Relaxed structures: Fm-3m LiCl(100) on Fd-3m C(100)

1 cell of LiCl(100) on 2 of C(100), with [01-1] along [001]; the film is strained by −1.0% and −1.0% in the plane and +0.9% along its normal. The learned potential PET-MAD placed the film on the substrate, for up to three pairs of terminations. DFT then relaxed up to 6 Å on each side of the interface, with the rest of the substrate held and the rest of the film rigid, and the same atoms of each slab alone.

The interface (32 C, 8 Cl, 4 H and 8 Li atoms), relaxed in r2SCAN+rVV10:
52
Lattice="2.5165 2.5165 0 -2.5165 2.5165 0 0 0 48" pbc="T T F"
H -0.246 1.26 6.684
H -0.246 3.776 6.684
H 1.155 1.256 7.449
H 1.155 3.772 7.449
C 0.148 1.259 7.701
C 0.149 3.776 7.701
C -0.005 2.517 8.536
C 2.511 2.517 8.536
C -1.26 2.517 9.435
C 1.256 2.517 9.435
C -1.258 1.258 10.318
C -1.258 3.774 10.318
C 0 1.258 11.206
C 0 3.774 11.206
C 0 0 12.092
C 0 2.516 12.092
C -1.258 2.517 12.982
C 1.258 2.517 12.982
C -1.258 1.258 13.871
C 1.258 1.258 13.871
C 0 1.258 14.761
C 0 3.775 14.761
C 0 0 15.651
C 0 2.516 15.651
C -1.258 2.517 16.541
C 1.258 2.517 16.541
C -1.252 3.775 17.43
C 1.251 3.775 17.43
C -0.001 1.258 18.291
C -0.002 3.775 18.346
C -0.002 0.088 19.216
C -0.003 2.429 19.216
C -1.26 2.517 20.158
C 1.256 2.516 20.158
C -0.701 3.775 20.836
C 0.689 3.775 20.82
Cl -0.187 1.257 23.379
Li -0.192 3.774 23.448
Li -0.208 1.257 25.915
Cl -0.206 3.773 25.943
Cl -0.21 1.257 28.489
Li -0.21 3.773 28.489
Li -0.21 1.257 31.052
Cl -0.21 3.773 31.052
Cl -0.21 1.257 33.616
Li -0.21 3.773 33.616
Li -0.21 1.257 36.179
Cl -0.21 3.773 36.179
Cl -0.21 1.256 38.715
Li -0.202 3.779 38.781
Li -0.207 1.26 41.156
Cl -0.207 3.772 41.334

The strained slab of Fm-3m LiCl(100) alone (8 Cl and 8 Li atoms), relaxed in r2SCAN+rVV10:
16
Lattice="2.5165 2.5165 0 -2.5165 2.5165 0 0 0 32" pbc="T T F"
Cl -0.225 1.261 7.002
Li -0.216 3.784 7.188
Li -0.222 1.265 9.544
Cl -0.223 3.779 9.62
Cl -0.222 1.257 12.152
Li -0.222 3.774 12.152
Li -0.222 1.257 14.716
Cl -0.222 3.774 14.716
Cl -0.222 1.257 17.279
Li -0.222 3.774 17.279
Li -0.222 1.257 19.843
Cl -0.222 3.774 19.843
Cl -0.222 1.256 22.378
Li -0.214 3.779 22.445
Li -0.22 1.26 24.82
Cl -0.22 3.773 24.998
